Relaxed structures from a DFT study of Si2H6 adsorbed on Si-terminated NiSi2(111)

They can include metastable forms and reference structures, such as a clean host or a free molecule. Learned potentials proposed many of the starting structures, and made any amorphous part.

A slab (H6Ni36Si74), relaxed in rev-vdW-DF2 with the first 54 atoms held:
116
Lattice="11.5344 0 0 -5.7672 9.9891 0 0 0 30" pbc="T T F"
Si 0 2.22 6
Si 3.845 2.22 6
Si 7.69 2.22 6
Si -1.922 5.55 6
Si 1.922 5.55 6
Si 5.767 5.55 6
Si -3.845 8.879 6
Si 0 8.879 6
Si 3.845 8.879 6
Ni 1.922 1.11 6.785
Ni 5.767 1.11 6.785
Ni 9.612 1.11 6.785
Ni 0 4.44 6.785
Ni 3.845 4.44 6.785
Ni 7.69 4.44 6.785
Ni -1.922 7.769 6.785
Ni 1.922 7.769 6.785
Ni 5.767 7.769 6.785
Si 0 0 7.57
Si 3.845 0 7.57
Si 7.69 0 7.57
Si -1.922 3.33 7.57
Si 1.922 3.33 7.57
Si 5.767 3.33 7.57
Si -3.845 6.659 7.57
Si 0 6.659 7.57
Si 3.845 6.659 7.57
Si 1.922 1.11 9.139
Si 5.767 1.11 9.139
Si 9.612 1.11 9.139
Si 0 4.44 9.139
Si 3.845 4.44 9.139
Si 7.69 4.44 9.139
Si -1.922 7.769 9.139
Si 1.922 7.769 9.139
Si 5.767 7.769 9.139
Ni 0 0 9.924
Ni 3.845 0 9.924
Ni 7.69 0 9.924
Ni -1.922 3.33 9.924
Ni 1.922 3.33 9.924
Ni 5.767 3.33 9.924
Ni -3.845 6.659 9.924
Ni 0 6.659 9.924
Ni 3.845 6.659 9.924
Si 0 2.22 10.709
Si 3.845 2.22 10.709
Si 7.69 2.22 10.709
Si -1.922 5.55 10.709
Si 1.922 5.55 10.709
Si 5.767 5.55 10.709
Si -3.845 8.879 10.709
Si 0 8.879 10.709
Si 3.845 8.879 10.709
Si -1.889 3.31 12.271
Si 1.957 3.31 12.271
Si 5.801 3.311 12.272
Si -3.811 6.639 12.272
Si 0.034 6.639 12.272
Si 3.88 6.64 12.271
Si -5.734 9.969 12.27
Si -1.888 9.97 12.272
Si 1.956 9.969 12.271
Ni 0.037 2.197 13.063
Ni 3.881 2.199 13.064
Ni 7.727 2.198 13.065
Ni -1.886 5.528 13.064
Ni 1.96 5.528 13.063
Ni 5.804 5.529 13.066
Ni -3.809 8.858 13.063
Ni 0.037 8.858 13.064
Ni 3.882 8.858 13.064
Si 0.04 4.416 13.848
Si -1.885 7.747 13.848
Si 1.962 7.747 13.85
Si 1.961 1.087 13.851
Si 5.806 1.088 13.852
Si 9.651 1.087 13.853
Si 3.884 4.417 13.853
Si 7.729 4.416 13.853
Si 5.806 7.747 13.853
Si 0.055 2.187 15.442
Si 3.899 2.191 15.444
Si 7.744 2.188 15.445
Si -1.869 5.518 15.444
Si 1.98 5.516 15.441
Si 5.823 5.518 15.447
Si -3.792 8.847 15.441
Si 0.057 8.848 15.444
Si 3.901 8.848 15.444
Ni 1.977 1.078 16.157
Ni 5.822 1.078 16.158
Ni 9.667 1.077 16.16
Ni 0.056 4.405 16.15
Ni 3.901 4.408 16.161
Ni 7.745 4.408 16.159
Ni -1.868 7.739 16.151
Ni 1.98 7.737 16.154
Ni 5.822 7.738 16.16
Si -1.866 3.297 16.883
Si 1.976 3.299 16.887
Si 5.823 3.297 16.887
Si -3.789 6.63 16.889
Si 0.058 6.626 16.873
Si 3.899 6.628 16.886
Si -5.712 9.958 16.885
Si -1.87 9.958 16.876
Si 1.977 9.956 16.888
H -1.899 5.448 19.183
H 0.097 8.771 19.23
H -2.18 8.902 20.068
H 0.312 5.292 20.188
Si -1.03 5.939 20.299
Si -0.838 8.28 20.291
H -1.658 5.517 21.59
H -0.315 8.735 21.616

A slab (H6Ni36Si74), relaxed in rev-vdW-DF2 with the first 54 atoms held:
116
Lattice="11.5344 0 0 -5.7672 9.9891 0 0 0 30" pbc="T T F"
Si 0 2.22 6
Si 3.845 2.22 6
Si 7.69 2.22 6
Si -1.922 5.55 6
Si 1.922 5.55 6
Si 5.767 5.55 6
Si -3.845 8.879 6
Si 0 8.879 6
Si 3.845 8.879 6
Ni 1.922 1.11 6.785
Ni 5.767 1.11 6.785
Ni 9.612 1.11 6.785
Ni 0 4.44 6.785
Ni 3.845 4.44 6.785
Ni 7.69 4.44 6.785
Ni -1.922 7.769 6.785
Ni 1.922 7.769 6.785
Ni 5.767 7.769 6.785
Si 0 0 7.57
Si 3.845 0 7.57
Si 7.69 0 7.57
Si -1.922 3.33 7.57
Si 1.922 3.33 7.57
Si 5.767 3.33 7.57
Si -3.845 6.659 7.57
Si 0 6.659 7.57
Si 3.845 6.659 7.57
Si 1.922 1.11 9.139
Si 5.767 1.11 9.139
Si 9.612 1.11 9.139
Si 0 4.44 9.139
Si 3.845 4.44 9.139
Si 7.69 4.44 9.139
Si -1.922 7.769 9.139
Si 1.922 7.769 9.139
Si 5.767 7.769 9.139
Ni 0 0 9.924
Ni 3.845 0 9.924
Ni 7.69 0 9.924
Ni -1.922 3.33 9.924
Ni 1.922 3.33 9.924
Ni 5.767 3.33 9.924
Ni -3.845 6.659 9.924
Ni 0 6.659 9.924
Ni 3.845 6.659 9.924
Si 0 2.22 10.709
Si 3.845 2.22 10.709
Si 7.69 2.22 10.709
Si -1.922 5.55 10.709
Si 1.922 5.55 10.709
Si 5.767 5.55 10.709
Si -3.845 8.879 10.709
Si 0 8.879 10.709
Si 3.845 8.879 10.709
Si -1.888 3.31 12.272
Si 1.957 3.31 12.271
Si 5.802 3.31 12.27
Si -3.81 6.639 12.271
Si 0.034 6.639 12.272
Si 3.879 6.639 12.271
Si -5.733 9.969 12.272
Si -1.888 9.969 12.271
Si 1.956 9.969 12.272
Ni 0.037 2.199 13.063
Ni 3.883 2.199 13.063
Ni 7.726 2.199 13.063
Ni -1.886 5.528 13.066
Ni 1.96 5.528 13.065
Ni 5.804 5.527 13.065
Ni -3.807 8.857 13.063
Ni 0.037 8.858 13.064
Ni 3.882 8.857 13.064
Si 1.963 1.087 13.848
Si 9.651 1.088 13.848
Si 5.807 7.746 13.85
Si 5.807 1.087 13.852
Si 0.04 4.417 13.853
Si 3.884 4.417 13.853
Si 7.729 4.417 13.853
Si -1.883 7.746 13.853
Si 1.962 7.746 13.852
Si 0.055 2.189 15.444
Si 3.901 2.189 15.442
Si 7.744 2.19 15.441
Si -1.868 5.517 15.447
Si 1.977 5.518 15.445
Si 5.822 5.517 15.444
Si -3.787 8.846 15.442
Si 0.053 8.847 15.444
Si 3.901 8.845 15.444
Ni 1.98 1.078 16.151
Ni 5.822 1.079 16.158
Ni 9.666 1.078 16.151
Ni 0.055 4.407 16.159
Ni 3.9 4.408 16.16
Ni 7.744 4.408 16.16
Ni -1.867 7.737 16.161
Ni 1.977 7.738 16.158
Ni 5.824 7.735 16.155
Si -1.869 3.296 16.889
Si 1.979 3.297 16.884
Si 5.822 3.297 16.886
Si -3.791 6.628 16.886
Si 0.056 6.627 16.887
Si 3.901 6.628 16.889
Si -5.71 9.956 16.875
Si -1.869 9.959 16.887
Si 1.975 9.959 16.876
H 0.102 2.262 19.191
H 3.968 8.87 19.26
H 8.489 0.805 20.062
H 1.323 0.422 20.209
Si 0.098 1.271 20.313
Si 3.923 9.938 20.307
H 0.153 2.032 21.6
H 3.773 9.275 21.639

A slab (H6Ni36Si74), relaxed in rev-vdW-DF2 with the first 54 atoms held:
116
Lattice="11.5344 0 0 -5.7672 9.9891 0 0 0 30" pbc="T T F"
Si 0 2.22 6
Si 3.845 2.22 6
Si 7.69 2.22 6
Si -1.922 5.55 6
Si 1.922 5.55 6
Si 5.767 5.55 6
Si -3.845 8.879 6
Si 0 8.879 6
Si 3.845 8.879 6
Ni 1.922 1.11 6.785
Ni 5.767 1.11 6.785
Ni 9.612 1.11 6.785
Ni 0 4.44 6.785
Ni 3.845 4.44 6.785
Ni 7.69 4.44 6.785
Ni -1.922 7.769 6.785
Ni 1.922 7.769 6.785
Ni 5.767 7.769 6.785
Si 0 0 7.57
Si 3.845 0 7.57
Si 7.69 0 7.57
Si -1.922 3.33 7.57
Si 1.922 3.33 7.57
Si 5.767 3.33 7.57
Si -3.845 6.659 7.57
Si 0 6.659 7.57
Si 3.845 6.659 7.57
Si 1.922 1.11 9.139
Si 5.767 1.11 9.139
Si 9.612 1.11 9.139
Si 0 4.44 9.139
Si 3.845 4.44 9.139
Si 7.69 4.44 9.139
Si -1.922 7.769 9.139
Si 1.922 7.769 9.139
Si 5.767 7.769 9.139
Ni 0 0 9.924
Ni 3.845 0 9.924
Ni 7.69 0 9.924
Ni -1.922 3.33 9.924
Ni 1.922 3.33 9.924
Ni 5.767 3.33 9.924
Ni -3.845 6.659 9.924
Ni 0 6.659 9.924
Ni 3.845 6.659 9.924
Si 0 2.22 10.709
Si 3.845 2.22 10.709
Si 7.69 2.22 10.709
Si -1.922 5.55 10.709
Si 1.922 5.55 10.709
Si 5.767 5.55 10.709
Si -3.845 8.879 10.709
Si 0 8.879 10.709
Si 3.845 8.879 10.709
Si -1.888 3.31 12.273
Si 1.958 3.31 12.272
Si 5.801 3.31 12.271
Si -3.81 6.64 12.272
Si 0.035 6.64 12.272
Si 3.879 6.64 12.27
Si -5.733 9.969 12.272
Si -1.888 9.97 12.272
Si 1.956 9.969 12.271
Ni 0.038 2.198 13.063
Ni 3.883 2.199 13.066
Ni 7.726 2.199 13.063
Ni -1.885 5.529 13.063
Ni 1.961 5.529 13.062
Ni 5.803 5.529 13.063
Ni -3.808 8.858 13.065
Ni 0.038 8.858 13.066
Ni 3.882 8.857 13.063
Si 9.651 1.086 13.848
Si 0.041 4.418 13.846
Si 7.728 4.418 13.848
Si 1.962 1.087 13.853
Si 5.807 1.087 13.854
Si 3.884 4.418 13.853
Si -1.883 7.747 13.853
Si 1.963 7.746 13.853
Si 5.807 7.747 13.853
Si 0.057 2.188 15.445
Si 3.901 2.189 15.447
Si 7.745 2.188 15.442
Si -1.866 5.519 15.445
Si 1.981 5.519 15.441
Si 5.822 5.519 15.443
Si -3.789 8.847 15.445
Si 0.057 8.848 15.447
Si 3.901 8.846 15.443
Ni 0.059 4.409 16.145
Ni 7.744 4.41 16.149
Ni 1.98 1.078 16.159
Ni 5.824 1.079 16.161
Ni 9.669 1.075 16.15
Ni 3.901 4.409 16.16
Ni -1.866 7.738 16.16
Ni 1.979 7.737 16.16
Ni 5.823 7.737 16.159
Si -1.867 3.298 16.876
Si 1.976 3.3 16.887
Si 5.825 3.3 16.886
Si -3.789 6.627 16.886
Si 0.057 6.625 16.887
Si 3.901 6.628 16.885
Si -5.712 9.957 16.886
Si -1.867 9.958 16.887
Si 1.981 9.958 16.886
H 0.087 2.405 19.286
H -1.647 5.42 19.312
H 7.875 4.217 19.949
H 9.594 1.253 19.967
Si -1.032 2.397 20.28
Si -2.221 4.437 20.285
H -0.44 2.171 21.635
H -2.145 5.044 21.65

A slab (H6Ni36Si74), relaxed in rev-vdW-DF2 with the first 54 atoms held:
116
Lattice="11.5344 0 0 -5.7672 9.9891 0 0 0 30" pbc="T T F"
Si 0 2.22 6
Si 3.845 2.22 6
Si 7.69 2.22 6
Si -1.922 5.55 6
Si 1.922 5.55 6
Si 5.767 5.55 6
Si -3.845 8.879 6
Si 0 8.879 6
Si 3.845 8.879 6
Ni 1.922 1.11 6.785
Ni 5.767 1.11 6.785
Ni 9.612 1.11 6.785
Ni 0 4.44 6.785
Ni 3.845 4.44 6.785
Ni 7.69 4.44 6.785
Ni -1.922 7.769 6.785
Ni 1.922 7.769 6.785
Ni 5.767 7.769 6.785
Si 0 0 7.57
Si 3.845 0 7.57
Si 7.69 0 7.57
Si -1.922 3.33 7.57
Si 1.922 3.33 7.57
Si 5.767 3.33 7.57
Si -3.845 6.659 7.57
Si 0 6.659 7.57
Si 3.845 6.659 7.57
Si 1.922 1.11 9.139
Si 5.767 1.11 9.139
Si 9.612 1.11 9.139
Si 0 4.44 9.139
Si 3.845 4.44 9.139
Si 7.69 4.44 9.139
Si -1.922 7.769 9.139
Si 1.922 7.769 9.139
Si 5.767 7.769 9.139
Ni 0 0 9.924
Ni 3.845 0 9.924
Ni 7.69 0 9.924
Ni -1.922 3.33 9.924
Ni 1.922 3.33 9.924
Ni 5.767 3.33 9.924
Ni -3.845 6.659 9.924
Ni 0 6.659 9.924
Ni 3.845 6.659 9.924
Si 0 2.22 10.709
Si 3.845 2.22 10.709
Si 7.69 2.22 10.709
Si -1.922 5.55 10.709
Si 1.922 5.55 10.709
Si 5.767 5.55 10.709
Si -3.845 8.879 10.709
Si 0 8.879 10.709
Si 3.845 8.879 10.709
Si -1.889 3.311 12.272
Si 1.955 3.31 12.272
Si 5.801 3.31 12.271
Si -3.81 6.64 12.271
Si 0.033 6.64 12.272
Si 3.878 6.64 12.272
Si -5.734 9.97 12.271
Si -1.889 9.969 12.27
Si 1.956 9.97 12.272
Ni 0.036 2.198 13.065
Ni 3.881 2.198 13.063
Ni 7.725 2.199 13.064
Ni -1.886 5.529 13.066
Ni 1.958 5.528 13.064
Ni 5.804 5.528 13.063
Ni -3.808 8.859 13.065
Ni 0.035 8.858 13.063
Ni 3.881 8.858 13.064
Si 3.884 4.417 13.848
Si 1.96 7.747 13.848
Si 1.961 1.087 13.853
Si 5.805 1.087 13.852
Si 9.65 1.088 13.852
Si 0.038 4.417 13.852
Si 7.729 4.418 13.853
Si -1.884 7.747 13.853
Si 5.806 7.747 13.85
Si 0.054 2.188 15.445
Si 3.899 2.187 15.442
Si 7.743 2.191 15.444
Si -1.868 5.519 15.447
Si 1.976 5.518 15.444
Si 5.823 5.517 15.442
Si -3.79 8.848 15.444
Si 0.052 8.847 15.441
Si 3.901 8.848 15.444
Ni 1.976 1.078 16.16
Ni 5.82 1.079 16.158
Ni 9.665 1.079 16.158
Ni 0.054 4.408 16.158
Ni 3.9 4.406 16.151
Ni 7.744 4.408 16.161
Ni -1.869 7.739 16.16
Ni 1.976 7.739 16.151
Ni 5.824 7.738 16.155
Si -1.868 3.298 16.887
Si 1.978 3.298 16.884
Si 5.819 3.299 16.887
Si -3.792 6.628 16.886
Si 0.055 6.631 16.889
Si 3.901 6.627 16.875
Si -5.714 9.957 16.889
Si -1.868 9.958 16.886
Si 1.974 9.959 16.876
H 1.925 5.434 19.174
H 3.897 8.77 19.273
H 1.598 8.886 20.048
H 4.113 5.294 20.224
Si 2.764 5.93 20.309
Si 2.938 8.273 20.308
H 2.112 5.499 21.585
H 3.42 8.733 21.647

A slab (H6Ni36Si74), relaxed in rev-vdW-DF2 with the first 54 atoms held:
116
Lattice="11.5344 0 0 -5.7672 9.9891 0 0 0 30" pbc="T T F"
Si 0 2.22 6
Si 3.845 2.22 6
Si 7.69 2.22 6
Si -1.922 5.55 6
Si 1.922 5.55 6
Si 5.767 5.55 6
Si -3.845 8.879 6
Si 0 8.879 6
Si 3.845 8.879 6
Ni 1.922 1.11 6.785
Ni 5.767 1.11 6.785
Ni 9.612 1.11 6.785
Ni 0 4.44 6.785
Ni 3.845 4.44 6.785
Ni 7.69 4.44 6.785
Ni -1.922 7.769 6.785
Ni 1.922 7.769 6.785
Ni 5.767 7.769 6.785
Si 0 0 7.57
Si 3.845 0 7.57
Si 7.69 0 7.57
Si -1.922 3.33 7.57
Si 1.922 3.33 7.57
Si 5.767 3.33 7.57
Si -3.845 6.659 7.57
Si 0 6.659 7.57
Si 3.845 6.659 7.57
Si 1.922 1.11 9.139
Si 5.767 1.11 9.139
Si 9.612 1.11 9.139
Si 0 4.44 9.139
Si 3.845 4.44 9.139
Si 7.69 4.44 9.139
Si -1.922 7.769 9.139
Si 1.922 7.769 9.139
Si 5.767 7.769 9.139
Ni 0 0 9.924
Ni 3.845 0 9.924
Ni 7.69 0 9.924
Ni -1.922 3.33 9.924
Ni 1.922 3.33 9.924
Ni 5.767 3.33 9.924
Ni -3.845 6.659 9.924
Ni 0 6.659 9.924
Ni 3.845 6.659 9.924
Si 0 2.22 10.709
Si 3.845 2.22 10.709
Si 7.69 2.22 10.709
Si -1.922 5.55 10.709
Si 1.922 5.55 10.709
Si 5.767 5.55 10.709
Si -3.845 8.879 10.709
Si 0 8.879 10.709
Si 3.845 8.879 10.709
Si -1.888 3.311 12.272
Si 1.956 3.311 12.272
Si 5.801 3.31 12.27
Si -3.811 6.639 12.272
Si 0.035 6.639 12.272
Si 3.878 6.639 12.271
Si -5.733 9.969 12.272
Si -1.888 9.969 12.272
Si 1.956 9.969 12.271
Ni 0.037 2.199 13.063
Ni 3.882 2.2 13.063
Ni 7.726 2.199 13.063
Ni -1.886 5.528 13.065
Ni 1.96 5.528 13.066
Ni 5.804 5.528 13.064
Ni -3.808 8.857 13.064
Ni 0.038 8.858 13.064
Ni 3.881 8.857 13.063
Si 1.962 1.088 13.848
Si 9.65 1.087 13.848
Si 5.806 7.746 13.85
Si 5.806 1.088 13.852
Si 0.039 4.417 13.853
Si 3.885 4.417 13.853
Si 7.729 4.417 13.853
Si -1.883 7.747 13.852
Si 1.962 7.746 13.853
Si 0.056 2.189 15.444
Si 3.901 2.19 15.441
Si 7.744 2.189 15.442
Si -1.867 5.518 15.445
Si 1.978 5.516 15.447
Si 5.823 5.517 15.444
Si -3.79 8.845 15.444
Si 0.058 8.846 15.444
Si 3.898 8.846 15.441
Ni 1.98 1.077 16.151
Ni 5.823 1.078 16.158
Ni 9.665 1.079 16.15
Ni 0.056 4.407 16.159
Ni 3.901 4.407 16.161
Ni 7.744 4.408 16.16
Ni -1.866 7.737 16.158
Ni 1.978 7.737 16.16
Ni 5.822 7.735 16.155
Si -1.869 3.297 16.885
Si 1.979 3.295 16.889
Si 5.823 3.297 16.886
Si -3.79 6.629 16.889
Si 0.055 6.627 16.888
Si 3.901 6.628 16.886
Si -5.714 9.956 16.874
Si -1.865 9.958 16.877
Si 1.979 9.959 16.887
H -0.003 2.249 19.194
H -3.86 8.858 19.252
H 3.143 0.796 20.066
H 10.309 0.396 20.188
Si -0.004 1.248 20.307
Si -3.824 9.923 20.303
H -0.07 1.998 21.6
H -3.676 9.256 21.633
